Relaxed structures from a DFT study of N on O's site in amorphous In-Ga-Zn oxide (In:Ga:Zn = 3:1:1)

They can include metastable forms and reference structures, such as a clean host or a free molecule. Learned potentials proposed many of the starting structures, and made any amorphous part.

A periodic cell (Ga14In42NO97Zn14, charge +1), relaxed in r2SCAN:
168
Lattice="13.0419 0 0 0 13.0419 0 0 0 13.0419" pbc="T T T"
O 12.928 11.995 0.007
N 2.816 12.095 0.113
In 8.059 12.551 0.081
O 3.076 4.223 0.151
O 1.672 6.912 0.262
In 6.894 9.68 0.303
O 10.028 12.2 0.441
O 9.08 9.5 0.726
O 11.35 1.503 0.801
In 5.069 4.476 0.807
O 5 6.585 0.83
O 6.201 11.727 0.842
O 7.47 4.371 0.924
In 3.329 8.136 0.934
O 11.296 4.593 1.036
In 12.892 6.099 0.991
O 3.553 13.005 1.083
O 1.424 2.273 1.242
O 5.556 2.405 1.285
Ga 9.433 4.866 1.345
In 1.367 10.908 1.375
O 8.108 1.017 1.742
In 12.513 2.958 1.716
In 6.888 6.912 1.903
Ga 7.495 2.794 2.013
Zn 2.334 3.947 2.014
O 9.066 6.56 2.077
O 3.296 10.075 2.119
In 10.06 10.727 2.063
O 6.595 8.936 2.33
In 4.763 11.563 2.306
Zn 2.135 0.91 2.363
O 9.3 3.384 2.515
O 0.617 4.634 2.49
In 10.104 1.211 2.56
O 12.759 10.329 2.58
O 4.058 4.255 2.739
O 12.731 7.151 2.84
O 3.164 7.392 2.871
O 1.514 12.318 2.936
O 10.885 12.371 3.242
O 8.286 11.411 3.278
In 4.756 2.26 3.381
O 5.436 0.169 3.498
Zn 7.398 0.174 3.513
O 10.303 9.238 3.548
O 11.67 2.33 3.569
O 6.266 5.9 3.613
Zn 9.664 7.442 3.614
O 6.703 2.761 3.71
O 2.861 1.827 3.88
Ga 0.106 5.724 3.914
In 12.317 8.888 3.925
In 12.829 12.042 3.93
In 4.159 5.954 4.038
In 3.572 9.128 3.956
In 7.169 9.845 4.152
O 5.125 10.566 4.204
Zn 10.39 3.76 4.37
O 8.983 0.844 4.537
O 11.568 5.287 4.722
In 6.717 4.375 5.05
O 1.559 5.766 5.093
In 9.78 11.926 5.131
O 2.003 9.69 5.232
Zn 4.962 12.223 5.263
Zn 12.386 1.956 5.391
O 8.738 4.022 5.371
O 3.802 7.558 5.436
O 4.678 4.503 5.518
O 9.574 7.339 5.527
O 0.379 0.251 5.621
O 6.761 8.419 5.625
O 11.785 11.197 5.646
O 12.791 7.937 5.663
In 2.325 1.284 5.866
O 0.963 2.867 5.858
O 8.449 10.51 5.896
O 3.184 12.455 5.925
In 1.792 7.723 6.1
Zn 8.732 5.759 6.253
In 8.95 1.871 6.43
O 10.911 2.649 6.36
Ga 1.184 4.544 6.441
In 11.392 6.628 6.421
O 6.33 12.854 6.405
Zn 5.098 8.526 6.5
Zn 8.481 8.683 6.553
Ga 2.657 10.839 6.57
O 4.104 2.062 6.756
O 6.97 2.501 6.932
Ga 12.867 12.036 6.934
O 7.012 5.546 7.078
Ga 4.164 3.898 7.162
O 4.256 10.199 7.209
Zn 7.654 11.716 7.232
O 9.339 12.879 7.158
Ga 5.659 1.23 7.335
O 12.778 5.202 7.418
O 10.062 5.463 7.626
O 1.163 10.964 7.637
O 2.48 4.374 7.705
O 1.728 7.333 8.098
In 11.198 3.714 8.191
O 4.685 7.706 8.271
O 8.373 8.06 8.373
O 12.206 12.936 8.363
In 7.357 3.936 8.455
O 11.446 7.767 8.493
O 9.264 2.805 8.621
O 5.201 4.142 8.654
In 6.566 6.939 8.656
O 1.818 1.171 8.796
O 6.913 10.897 8.832
Zn 1.637 3.12 8.975
O 5.312 0.827 9.105
In 13.022 6.469 9.083
In 10.29 12.565 9.11
In 4.952 9.899 9.193
O 10.012 10.514 9.241
O 12.72 2.791 9.278
In 9.719 6.592 9.39
Ga 3.063 7.571 9.371
Zn 1.335 10.347 9.502
Ga 13.024 0.986 9.712
Ga 11.184 9.2 9.695
In 3.375 0.213 9.827
O 7.85 5.641 9.848
O 3.007 9.349 9.931
O 8.569 0.28 9.997
O 11.361 5.303 9.994
In 8.191 9.595 10.028
O 6.334 8.459 10.244
Ga 8.742 2.059 10.295
In 6.603 12.488 10.27
O 7.077 2.964 10.362
O 12.807 9.564 10.394
In 4.808 3.348 10.518
O 2.637 3.828 10.517
O 4.648 11.591 10.527
O 1.834 11.93 10.483
O 1.154 6.961 10.625
O 11.414 0.341 10.805
O 3.829 6.628 10.772
O 9.838 8.276 10.775
O 0.766 1.229 11.468
O 3.884 1.632 11.508
O 9.545 3.097 11.58
O 7.59 10.899 11.642
In 7.815 4.514 11.743
In 2.26 5.58 11.747
In 11.271 4.313 11.837
O 5.695 4.808 11.817
In 5.539 7.21 11.834
Zn 3.575 10.545 11.941
O 6.84 0.702 11.969
In 0.452 8.401 12.011
Ga 1.314 12.625 12.088
In 1.905 2.728 12.226
O 0.307 4.385 12.393
O 9.503 5.597 12.521
Ga 11.47 0.055 12.659
O 4.798 9.117 12.709
O 11.815 7.526 12.91
O 7.392 7.561 12.869
In 9.658 7.718 12.887
O 1.914 9.557 12.856
In 5.123 0.821 13.021

A periodic cell (Ga14In42NO97Zn14, charge +1), relaxed in HSE06:
168
Lattice="13.0419 0 0 0 13.0419 0 0 0 13.0419" pbc="T T T"
O 12.931 11.985 0.005
O 3.075 4.229 0.12
N 2.821 12.117 0.12
In 8.034 12.539 0.088
O 1.675 6.912 0.27
In 6.92 9.656 0.318
O 9.995 12.192 0.458
O 9.099 9.484 0.714
O 11.348 1.467 0.834
In 5.055 4.499 0.801
O 5.016 6.59 0.828
O 7.491 4.348 0.901
In 3.318 8.157 0.938
O 6.282 11.633 0.905
O 11.293 4.576 1.012
In 12.892 6.084 0.974
O 3.583 12.998 1.04
O 1.401 2.299 1.211
O 5.541 2.439 1.272
Ga 9.433 4.863 1.336
In 1.382 10.933 1.389
In 12.488 2.943 1.723
O 8.114 1.021 1.753
In 6.896 6.908 1.898
Ga 7.521 2.8 2.013
Zn 2.326 3.96 1.985
O 9.049 6.534 2.09
O 3.303 10.111 2.134
In 9.982 10.725 2.088
Zn 2.142 0.936 2.314
In 4.792 11.566 2.291
O 6.664 8.909 2.354
O 9.312 3.386 2.514
O 0.599 4.614 2.475
In 10.107 1.181 2.576
O 4.046 4.276 2.727
O 12.873 10.303 2.661
O 12.729 7.106 2.824
O 3.207 7.421 2.865
O 1.44 12.391 2.893
O 8.277 11.398 3.314
O 10.874 12.333 3.251
In 4.771 2.276 3.353
O 5.437 0.176 3.474
Zn 7.405 0.169 3.518
O 10.333 9.211 3.509
O 11.656 2.318 3.57
O 6.272 5.899 3.606
Zn 9.647 7.437 3.617
O 6.698 2.784 3.69
O 2.889 1.83 3.833
Ga 0.099 5.691 3.906
In 12.323 8.832 3.886
In 12.82 12.022 3.949
In 4.183 5.968 4.024
In 3.557 9.147 3.96
In 7.153 9.841 4.172
O 5.126 10.562 4.188
Zn 10.372 3.753 4.366
O 8.994 0.833 4.556
O 11.57 5.269 4.729
In 6.723 4.388 5.033
O 1.538 5.76 5.093
In 9.784 11.933 5.165
Zn 4.954 12.227 5.238
O 2.027 9.671 5.271
Zn 12.385 1.965 5.396
O 8.721 4.017 5.378
O 3.793 7.553 5.419
O 4.698 4.51 5.509
O 9.579 7.321 5.531
O 0.385 0.255 5.622
O 12.793 7.927 5.645
O 6.761 8.438 5.648
O 11.772 11.248 5.681
In 2.334 1.277 5.79
O 0.98 2.863 5.823
O 8.464 10.51 5.902
O 3.172 12.445 5.892
In 1.79 7.706 6.098
Zn 8.743 5.74 6.281
O 10.904 2.641 6.377
Ga 1.181 4.533 6.435
In 11.406 6.62 6.41
O 6.327 12.842 6.379
In 8.952 1.862 6.45
Zn 5.079 8.518 6.501
Zn 8.495 8.68 6.552
Ga 2.663 10.844 6.587
O 4.108 2.036 6.714
O 6.982 2.469 6.962
Ga 12.872 12.067 6.955
Ga 4.165 3.866 7.13
O 7.019 5.535 7.102
O 4.256 10.199 7.228
Zn 7.642 11.71 7.229
O 9.329 12.885 7.187
Ga 5.656 1.206 7.324
O 12.79 5.202 7.425
O 10.095 5.475 7.628
O 1.17 10.994 7.647
O 2.485 4.334 7.679
O 1.749 7.302 8.091
In 11.193 3.717 8.192
O 4.715 7.691 8.271
O 8.385 8.064 8.382
O 12.191 12.939 8.39
In 7.332 3.921 8.463
O 11.458 7.774 8.5
O 9.258 2.827 8.626
O 5.183 4.09 8.637
In 6.595 6.949 8.659
O 6.918 10.893 8.843
O 1.808 1.163 8.851
Zn 1.632 3.108 8.966
O 5.304 0.751 9.071
In 13.024 6.479 9.08
In 10.28 12.564 9.14
In 4.958 9.909 9.201
O 12.705 2.791 9.271
Ga 3.092 7.57 9.347
O 10.014 10.521 9.273
In 9.726 6.597 9.383
Zn 1.338 10.355 9.514
Ga 13.008 0.995 9.73
Ga 11.187 9.202 9.702
In 3.381 0.211 9.832
O 7.86 5.641 9.842
O 3.017 9.339 9.904
O 8.567 0.299 10.027
O 11.36 5.319 9.992
In 8.192 9.598 10.037
O 6.335 8.46 10.241
Ga 8.739 2.081 10.293
In 6.604 12.476 10.273
O 7.072 2.976 10.377
O 12.805 9.566 10.406
In 4.755 3.437 10.526
O 2.599 3.871 10.512
O 4.654 11.584 10.534
O 1.871 11.917 10.514
O 1.126 6.973 10.634
O 11.409 0.326 10.83
O 3.83 6.633 10.769
O 9.839 8.272 10.77
O 0.764 1.23 11.478
O 3.872 1.687 11.461
O 9.549 3.123 11.569
O 7.595 10.887 11.643
In 7.816 4.525 11.735
In 2.252 5.616 11.743
In 11.256 4.346 11.827
O 5.698 4.825 11.82
In 5.529 7.238 11.839
O 6.789 0.655 11.991
In 0.447 8.411 12.02
Zn 3.576 10.566 11.955
Ga 1.312 12.63 12.094
In 1.842 2.777 12.201
O 0.29 4.415 12.37
O 9.498 5.613 12.521
Ga 11.457 0.026 12.681
O 4.787 9.114 12.727
O 11.823 7.525 12.915
O 7.387 7.566 12.865
In 9.671 7.721 12.871
O 1.897 9.555 12.888
In 5.076 0.927 12.979

A periodic cell (Ga14In42NO97Zn14, net moment 1 μB), relaxed in r2SCAN:
168
Lattice="13.0419 0 0 0 13.0419 0 0 0 13.0419" pbc="T T T"
O 13.038 12.007 0
O 3.05 4.261 0.142
In 7.973 12.549 0.115
O 1.662 6.962 0.253
In 6.902 9.637 0.384
O 10.001 12.188 0.41
O 9.099 9.477 0.74
O 11.383 1.471 0.806
In 5.05 4.457 0.792
O 5.01 6.568 0.836
O 7.525 4.434 0.917
In 3.344 8.144 0.922
O 11.307 4.582 1.044
In 12.895 6.111 1
O 6.294 11.574 1.04
O 5.657 2.45 1.11
O 1.418 2.31 1.248
Ga 9.451 4.845 1.349
In 1.32 10.887 1.378
In 12.519 2.954 1.724
O 3.885 0.476 1.785
O 8.121 0.987 1.754
Ga 7.454 2.773 1.935
In 6.921 6.823 1.898
Zn 2.34 3.955 2.03
O 9.113 6.547 2.072
O 3.283 10.178 2.087
In 10.045 10.73 2.064
O 6.652 8.827 2.39
In 4.76 11.702 2.418
Zn 2.11 1.015 2.499
In 10.108 1.217 2.545
O 9.29 3.344 2.492
O 0.617 4.655 2.488
O 12.742 10.315 2.593
O 4.072 4.203 2.734
O 3.18 7.402 2.844
O 1.415 12.375 2.796
O 12.723 7.171 2.854
In 4.728 2.026 3.191
O 10.88 12.376 3.216
O 8.338 11.386 3.353
Zn 7.47 0.186 3.574
O 11.677 2.329 3.574
O 6.645 2.707 3.621
O 6.287 5.847 3.615
Zn 9.66 7.451 3.612
O 10.297 9.243 3.566
O 5.591 0.102 3.79
Ga 0.086 5.73 3.913
In 3.562 9.141 3.91
In 12.813 12.059 3.91
O 2.855 1.9 4.038
In 4.184 5.929 4.007
In 12.302 8.903 3.969
In 7.162 9.827 4.168
O 5.111 10.527 4.235
Zn 10.376 3.736 4.373
O 9.045 0.84 4.58
O 11.552 5.273 4.716
In 6.68 4.255 5.007
O 1.54 5.764 5.086
In 9.774 11.889 5.127
O 1.969 9.682 5.171
O 8.714 4.004 5.345
Zn 12.387 1.94 5.396
O 3.78 7.553 5.394
Zn 4.998 12.133 5.426
O 9.561 7.324 5.527
O 0.372 0.227 5.605
O 4.699 4.585 5.57
O 11.774 11.16 5.609
O 12.775 7.92 5.687
O 6.764 8.406 5.654
O 8.452 10.491 5.944
In 2.339 1.31 6.009
O 0.919 2.852 5.964
O 3.172 12.453 5.958
In 1.788 7.718 6.08
Zn 8.701 5.735 6.224
O 10.914 2.659 6.362
Ga 1.186 4.549 6.439
In 11.37 6.599 6.418
In 8.977 1.851 6.47
Zn 5.077 8.484 6.468
Ga 2.613 10.823 6.526
Zn 8.48 8.663 6.578
O 6.325 12.804 6.591
O 4.141 2.108 6.832
O 6.997 2.514 6.931
Ga 12.836 12.01 6.906
O 7.02 5.548 7.104
O 4.223 10.175 7.146
Ga 4.178 3.949 7.187
O 9.364 12.869 7.208
Zn 7.715 11.693 7.304
Ga 5.684 1.26 7.38
O 12.78 5.212 7.426
O 10.046 5.434 7.619
O 1.109 10.891 7.579
O 2.486 4.429 7.703
O 1.716 7.392 8.092
In 11.226 3.695 8.206
O 4.659 7.734 8.275
O 12.193 12.916 8.335
O 8.367 8.056 8.398
In 7.378 3.946 8.468
O 11.429 7.774 8.498
O 1.883 1.245 8.606
O 9.28 2.783 8.637
O 5.224 4.216 8.677
In 6.551 6.93 8.654
O 6.913 10.876 8.874
Zn 1.604 3.167 8.968
In 13.022 6.495 9.072
In 4.95 9.888 9.117
O 5.343 0.91 9.159
In 10.296 12.564 9.17
O 12.727 2.715 9.277
O 9.985 10.515 9.271
In 9.717 6.585 9.381
Ga 3.03 7.607 9.39
Zn 1.302 10.38 9.473
In 3.366 0.283 9.739
Ga 0.082 0.879 9.678
Ga 11.163 9.202 9.707
O 7.862 5.642 9.864
O 11.377 5.294 9.974
O 2.976 9.4 9.957
O 8.567 0.27 10.105
In 8.168 9.578 10.081
O 6.314 8.432 10.238
O 1.546 12.159 10.2
Ga 8.75 2.062 10.315
In 6.56 12.483 10.291
O 7.098 2.973 10.386
O 12.789 9.586 10.4
O 4.563 11.6 10.351
In 4.803 3.393 10.514
O 2.583 3.911 10.491
O 1.15 7.015 10.612
O 11.475 0.256 10.821
O 3.808 6.677 10.785
O 9.84 8.264 10.788
O 3.808 1.751 11.403
O 0.795 1.249 11.454
O 9.563 3.092 11.599
In 2.241 5.619 11.741
O 7.533 10.864 11.68
In 11.276 4.325 11.832
In 7.827 4.529 11.754
O 5.704 4.854 11.8
In 5.556 7.177 11.833
Zn 3.625 10.438 11.85
O 6.609 0.581 12.043
In 0.439 8.429 12.016
Ga 1.375 12.604 11.989
In 1.879 2.773 12.21
O 0.297 4.443 12.384
O 9.543 5.599 12.504
N 3.15 12.239 12.593
Ga 11.488 0.02 12.671
O 4.794 9.077 12.696
O 7.405 7.542 12.874
O 11.823 7.541 12.922
In 9.667 7.703 12.901
O 1.889 9.614 12.869
In 4.788 0.719 12.976

A periodic cell (Ga14In42NO97Zn14, net moment 1 μB), relaxed in HSE06:
168
Lattice="13.0419 0 0 0 13.0419 0 0 0 13.0419" pbc="T T T"
O 3.05 4.261 0.116
In 7.958 12.543 0.117
O 1.669 6.957 0.255
In 6.932 9.62 0.389
O 9.972 12.177 0.426
O 9.12 9.461 0.73
O 11.375 1.436 0.835
In 5.038 4.467 0.781
O 5.028 6.565 0.835
O 7.555 4.397 0.885
In 3.333 8.158 0.923
O 11.306 4.556 1.019
In 12.9 6.083 0.976
O 5.648 2.469 1.096
O 6.348 11.528 1.077
O 1.399 2.327 1.209
Ga 9.453 4.833 1.339
In 1.323 10.905 1.391
In 12.501 2.932 1.723
O 3.917 0.465 1.766
O 8.129 0.984 1.759
Ga 7.468 2.768 1.918
In 6.926 6.827 1.89
Zn 2.338 3.951 2.01
O 9.093 6.516 2.082
O 3.277 10.217 2.108
In 9.97 10.731 2.088
Zn 2.129 1.017 2.425
O 6.726 8.817 2.403
In 4.789 11.697 2.4
O 9.296 3.34 2.497
O 0.603 4.626 2.474
In 10.111 1.194 2.562
O 4.067 4.232 2.716
O 12.857 10.287 2.685
O 1.314 12.447 2.737
O 12.731 7.117 2.829
O 3.228 7.434 2.837
In 4.749 2.021 3.146
O 10.868 12.341 3.224
O 8.328 11.375 3.388
O 10.325 9.214 3.523
Zn 7.479 0.185 3.583
O 11.666 2.32 3.572
O 6.642 2.714 3.595
O 6.295 5.85 3.605
Zn 9.627 7.447 3.612
O 5.594 0.102 3.769
Ga 0.078 5.688 3.901
In 12.304 8.829 3.919
In 3.544 9.16 3.917
In 12.8 12.037 3.934
O 2.874 1.921 3.96
In 4.208 5.94 3.995
In 7.147 9.826 4.187
O 5.111 10.52 4.219
Zn 10.349 3.732 4.362
O 9.052 0.834 4.602
O 11.548 5.257 4.716
In 6.684 4.255 4.97
O 1.515 5.757 5.085
O 1.993 9.663 5.213
In 9.775 11.902 5.161
Zn 12.384 1.957 5.4
O 8.69 4.007 5.355
O 3.77 7.542 5.38
Zn 4.992 12.138 5.403
O 9.558 7.311 5.528
O 0.383 0.238 5.601
O 4.724 4.581 5.559
O 12.773 7.911 5.667
O 6.759 8.43 5.674
O 11.755 11.229 5.657
In 2.355 1.307 5.886
O 0.943 2.849 5.932
O 3.158 12.444 5.909
O 8.464 10.499 5.952
In 1.783 7.701 6.078
Zn 8.694 5.727 6.252
O 10.904 2.658 6.377
Ga 1.18 4.543 6.437
In 11.376 6.593 6.4
In 8.975 1.846 6.497
Zn 5.055 8.478 6.47
Ga 2.617 10.831 6.543
Zn 8.491 8.667 6.577
O 6.313 12.796 6.576
O 4.123 2.076 6.803
Ga 12.845 12.058 6.933
O 6.998 2.486 6.96
O 7.019 5.555 7.145
Ga 4.177 3.916 7.157
O 4.221 10.181 7.169
O 9.355 12.881 7.239
Zn 7.704 11.698 7.307
Ga 5.671 1.242 7.381
O 12.787 5.22 7.428
O 10.069 5.457 7.616
O 1.117 10.932 7.59
O 2.493 4.405 7.678
O 1.736 7.369 8.086
In 11.21 3.713 8.203
O 4.693 7.735 8.284
O 8.383 8.072 8.408
O 12.188 12.941 8.369
In 7.346 3.939 8.476
O 11.438 7.787 8.504
O 9.269 2.812 8.636
O 1.848 1.242 8.716
O 5.201 4.149 8.664
In 6.585 6.954 8.668
O 6.92 10.877 8.889
Zn 1.612 3.169 8.96
O 5.323 0.848 9.142
In 13.021 6.511 9.066
In 4.957 9.897 9.128
In 10.292 12.569 9.197
O 12.707 2.759 9.277
O 9.994 10.527 9.31
In 9.723 6.597 9.374
Ga 3.059 7.603 9.373
Zn 1.309 10.367 9.477
Ga 0.06 0.94 9.689
Ga 11.166 9.205 9.718
In 3.365 0.274 9.773
O 7.875 5.649 9.863
O 2.993 9.382 9.944
O 11.373 5.322 9.971
O 8.56 0.292 10.112
In 8.174 9.588 10.092
O 6.324 8.437 10.248
Ga 8.746 2.083 10.307
O 1.628 12.102 10.251
In 6.56 12.479 10.295
O 7.094 2.987 10.394
O 12.793 9.575 10.411
O 4.582 11.583 10.376
In 4.764 3.452 10.529
O 2.566 3.937 10.492
O 1.134 7.016 10.614
O 11.454 0.265 10.845
O 3.813 6.675 10.783
O 9.84 8.265 10.788
O 3.807 1.786 11.39
O 0.785 1.244 11.46
O 9.571 3.119 11.577
In 7.833 4.538 11.742
In 2.238 5.638 11.735
O 7.543 10.856 11.69
In 11.267 4.354 11.815
O 5.71 4.869 11.799
In 5.55 7.196 11.842
Zn 3.63 10.452 11.859
In 0.444 8.427 12.023
Ga 1.35 12.599 11.993
O 6.583 0.546 12.059
In 1.847 2.796 12.186
O 0.286 4.466 12.361
O 9.544 5.614 12.503
N 3.136 12.267 12.605
O 4.787 9.075 12.721
Ga 11.468 13.038 12.688
O 7.402 7.547 12.875
O 11.837 7.535 12.928
In 9.683 7.703 12.888
O 1.878 9.607 12.903
In 4.763 0.758 12.953
O 13.02 11.982 13.035

A periodic cell (Ga14In42NO97Zn14, charge -1), relaxed in r2SCAN:
168
Lattice="13.0419 0 0 0 13.0419 0 0 0 13.0419" pbc="T T T"
O 3.064 4.27 0.098
In 7.854 12.623 0.098
O 1.664 6.89 0.238
In 6.853 9.637 0.362
O 9.877 12.232 0.387
O 9.051 9.478 0.681
O 11.346 1.461 0.772
In 5.046 4.444 0.767
O 5.009 6.564 0.829
O 7.551 4.483 0.917
In 3.302 8.145 0.909
O 11.325 4.522 1.017
In 12.898 6.059 0.962
O 6.271 11.566 1.057
O 1.48 2.369 1.218
O 5.68 2.491 1.169
Ga 9.48 4.838 1.331
In 1.536 11.17 1.275
In 12.56 2.873 1.706
O 8.099 1.001 1.772
O 3.924 0.511 1.896
In 6.952 6.808 1.865
Ga 7.439 2.804 1.951
Zn 2.354 4.009 1.988
O 9.168 6.563 2.037
In 9.883 10.766 2.024
O 3.343 10.308 2.157
O 6.692 8.815 2.386
O 0.865 12.846 2.366
In 10.114 1.186 2.514
O 9.287 3.349 2.484
O 0.607 4.626 2.481
In 4.842 11.745 2.524
Zn 2.146 1.086 2.586
O 4.066 4.258 2.737
O 12.658 7.115 2.813
O 3.164 7.456 2.838
O 0.283 10.325 2.81
In 4.76 2.069 3.221
O 10.861 12.303 3.164
O 10.453 9.274 3.424
O 8.286 11.371 3.379
O 11.66 2.319 3.549
Zn 9.781 7.492 3.55
Zn 7.488 0.229 3.603
O 6.32 5.878 3.603
O 6.681 2.725 3.672
O 5.634 0.129 3.894
Ga 0.076 5.703 3.893
In 12.444 8.902 3.879
In 3.502 9.203 3.911
In 12.835 12.074 3.884
In 4.212 5.989 3.978
O 2.896 1.938 4.091
In 7.137 9.78 4.196
Zn 10.366 3.739 4.32
O 5.131 10.513 4.315
O 9.089 0.836 4.57
O 11.549 5.257 4.714
In 6.693 4.302 5.015
O 1.534 5.775 5.063
In 9.782 11.875 5.106
O 1.967 9.672 5.244
Zn 12.412 1.952 5.35
O 8.733 4.036 5.334
O 3.785 7.592 5.375
O 9.581 7.364 5.473
Zn 4.996 12.134 5.501
O 0.39 0.243 5.582
O 4.739 4.718 5.59
O 12.783 7.919 5.644
O 11.753 11.221 5.618
O 6.754 8.396 5.718
O 3.123 12.432 5.815
O 0.925 2.873 5.927
O 8.461 10.48 5.941
In 2.388 1.34 6.076
In 1.794 7.705 6.079
Zn 8.722 5.774 6.191
O 10.942 2.657 6.351
Ga 1.203 4.556 6.42
In 11.384 6.616 6.388
In 9.015 1.867 6.455
Zn 5.04 8.545 6.476
Ga 2.589 10.858 6.543
O 4.288 2.189 6.648
Zn 8.496 8.656 6.589
O 6.262 12.796 6.725
Ga 12.811 12.08 6.9
O 7.073 2.528 6.955
O 7.058 5.572 7.112
Ga 4.214 3.987 7.168
O 4.21 10.242 7.178
O 9.308 12.873 7.189
Zn 7.688 11.666 7.291
Ga 5.715 1.333 7.405
O 12.797 5.224 7.417
O 10.061 5.46 7.594
O 1.08 10.958 7.581
O 2.51 4.435 7.673
O 1.702 7.411 8.09
In 11.264 3.707 8.177
O 2.158 1.307 8.303
O 4.631 7.785 8.289
O 12.097 12.947 8.326
O 8.365 8.068 8.408
In 7.415 3.972 8.477
O 11.427 7.789 8.504
In 6.533 6.954 8.64
O 9.337 2.795 8.653
O 5.252 4.198 8.678
Zn 1.656 3.1 8.918
O 6.903 10.886 8.89
In 13.018 6.507 9.07
In 4.932 9.911 9.141
In 10.191 12.556 9.126
O 5.319 1.084 9.202
O 12.776 2.659 9.208
O 9.962 10.511 9.289
In 9.718 6.592 9.368
Ga 2.98 7.664 9.412
Zn 1.239 10.478 9.476
In 3.316 0.293 9.671
Ga 11.156 9.209 9.726
Ga 12.884 0.861 9.792
O 11.381 5.272 9.944
O 7.865 5.66 9.863
O 2.914 9.47 9.965
O 8.495 0.291 10.118
In 8.146 9.589 10.107
O 1.342 12.36 10.056
O 6.301 8.436 10.241
Ga 8.798 2.072 10.316
O 4.51 11.667 10.282
In 6.498 12.533 10.267
O 7.142 2.975 10.388
O 12.786 9.593 10.41
In 4.863 3.238 10.485
O 2.603 3.865 10.452
O 1.154 7.042 10.602
O 11.291 0.336 10.802
O 3.791 6.718 10.773
O 9.832 8.266 10.791
O 3.709 1.672 11.402
O 0.644 1.299 11.502
O 9.569 3.09 11.623
In 2.251 5.596 11.688
O 7.465 10.891 11.674
In 11.279 4.316 11.819
In 7.82 4.546 11.756
O 5.689 4.812 11.766
In 5.533 7.17 11.833
Zn 3.498 10.453 11.859
Ga 1.264 12.621 11.913
In 0.433 8.437 12.048
O 6.39 0.559 12.065
In 1.876 2.765 12.185
O 0.3 4.455 12.32
O 9.562 5.598 12.479
O 4.763 9.092 12.68
N 2.859 12.115 12.733
Ga 11.414 13.032 12.662
O 7.394 7.529 12.849
O 12.876 11.885 12.83
O 11.816 7.515 12.907
In 9.668 7.694 12.901
In 4.521 0.467 12.957
O 1.881 9.524 12.973
